Relaxed structures from a DFT study of the fcc Rh(111) / 7.1 C atoms per nm² / fcc Rh(111) junction

They can include metastable forms and reference structures, such as a clean host or a free molecule. Learned potentials proposed many of the starting structures, and made any amorphous part.

One of the parted halves (1 C and 36 Rh atoms), relaxed in r2SCAN with the first 18 atoms held:
37
Lattice="8.0623 0 0 -4.0312 6.9822 0 0 0 34" pbc="T T F"
Rh 0 1.552 6.5
Rh 2.687 1.552 6.5
Rh 5.375 1.552 6.5
Rh -1.344 3.879 6.5
Rh 1.344 3.879 6.5
Rh 4.031 3.879 6.5
Rh -2.687 6.206 6.5
Rh 0 6.206 6.5
Rh 2.687 6.206 6.5
Rh 1.344 0.776 8.694
Rh 4.031 0.776 8.694
Rh 6.719 0.776 8.694
Rh 0 3.103 8.694
Rh 2.687 3.103 8.694
Rh 5.375 3.103 8.694
Rh -1.344 5.431 8.694
Rh 1.344 5.431 8.694
Rh 4.031 5.431 8.694
Rh 5.376 -0.001 10.826
Rh 1.344 2.326 10.832
Rh 4.035 2.32 10.847
Rh 6.716 2.32 10.848
Rh -2.686 4.654 10.85
Rh 0.005 4.66 10.848
Rh 2.685 4.659 10.847
Rh -1.336 6.981 10.847
Rh 4.025 6.981 10.846
Rh 0.039 1.571 12.998
Rh 2.651 1.571 12.997
Rh 1.345 3.835 12.997
Rh -1.337 3.878 13.027
Rh 4.028 3.877 13.027
Rh -2.685 6.214 13.028
Rh 5.377 1.632 13.085
Rh -0.063 6.168 13.08
Rh 2.756 6.167 13.08
C 5.379 0.004 14.017

One of the parted halves (3 C and 54 Rh atoms), relaxed in r2SCAN with the first 18 atoms held:
57
Lattice="8.0623 0 0 -4.0312 6.9822 0 0 0 34" pbc="T T F"
Rh 0.016 1.555 24.431
Rh 2.704 1.555 24.431
Rh 5.391 1.555 24.431
Rh -1.327 3.882 24.431
Rh 1.36 3.882 24.431
Rh 4.047 3.882 24.431
Rh -2.671 6.21 24.431
Rh 0.016 6.21 24.431
Rh 2.704 6.21 24.431
Rh 0.016 0.003 26.626
Rh 2.704 0.003 26.626
Rh 5.391 0.003 26.626
Rh -1.327 2.331 26.626
Rh 1.36 2.331 26.626
Rh 4.047 2.331 26.626
Rh -2.671 4.658 26.626
Rh 0.016 4.658 26.626
Rh 2.704 4.658 26.626
C 0.016 1.56 14.641
C 4.048 3.887 14.641
C 0.017 6.215 14.64
Rh 1.394 0.762 15.641
Rh 4.048 0.823 15.638
Rh 6.701 0.762 15.64
Rh 2.67 3.09 15.64
Rh 5.425 3.09 15.64
Rh 0.017 3.151 15.639
Rh -1.36 5.418 15.64
Rh 1.394 5.417 15.639
Rh 4.048 5.478 15.638
Rh 0.017 1.558 17.896
Rh 2.705 1.557 17.862
Rh 5.391 1.557 17.862
Rh -1.326 3.885 17.862
Rh 1.36 3.884 17.862
Rh 4.048 3.885 17.896
Rh -2.671 6.211 17.862
Rh 0.017 6.213 17.896
Rh 2.705 6.212 17.862
Rh 0.017 0.004 20.056
Rh 2.704 0.005 20.054
Rh 5.392 0.005 20.055
Rh -1.328 2.333 20.054
Rh 1.361 2.333 20.054
Rh 4.048 2.332 20.056
Rh -2.67 4.66 20.054
Rh 0.017 4.659 20.056
Rh 2.704 4.66 20.054
Rh 1.36 0.779 22.259
Rh 4.048 0.779 22.26
Rh 6.735 0.779 22.259
Rh 0.017 3.106 22.26
Rh 2.704 3.106 22.259
Rh 5.392 3.106 22.259
Rh -1.327 5.433 22.259
Rh 1.36 5.433 22.259
Rh 4.048 5.433 22.26

One of the parted halves (2 C and 36 Rh atoms, net moment 2.4 μB), relaxed in r2SCAN with the first 18 atoms held:
38
Lattice="8.0623 0 0 -4.0312 6.9822 0 0 0 34" pbc="T T F"
Rh 0 1.552 6.5
Rh 2.687 1.552 6.5
Rh 5.375 1.552 6.5
Rh -1.344 3.879 6.5
Rh 1.344 3.879 6.5
Rh 4.031 3.879 6.5
Rh -2.687 6.206 6.5
Rh 0 6.206 6.5
Rh 2.687 6.206 6.5
Rh 1.344 0.776 8.694
Rh 4.031 0.776 8.694
Rh 6.719 0.776 8.694
Rh 0 3.103 8.694
Rh 2.687 3.103 8.694
Rh 5.375 3.103 8.694
Rh -1.344 5.431 8.694
Rh 1.344 5.431 8.694
Rh 4.031 5.431 8.694
Rh 0 0 10.831
Rh 4.031 2.328 10.826
Rh -0.001 4.655 10.849
Rh 2.687 0.009 10.865
Rh 5.374 0.009 10.864
Rh 1.35 2.322 10.864
Rh 6.712 2.323 10.864
Rh 2.695 4.65 10.864
Rh 5.367 4.65 10.864
Rh -1.305 3.904 13.032
Rh 1.303 3.904 13.034
Rh -0.001 6.165 13.035
Rh 2.646 1.531 13.077
Rh 5.414 1.53 13.076
Rh -0.001 1.627 13.109
Rh 4.03 3.928 13.079
Rh -2.626 6.174 13.107
Rh 2.625 6.174 13.106
C -0.001 0.005 14.067
C 4.031 2.33 14.05
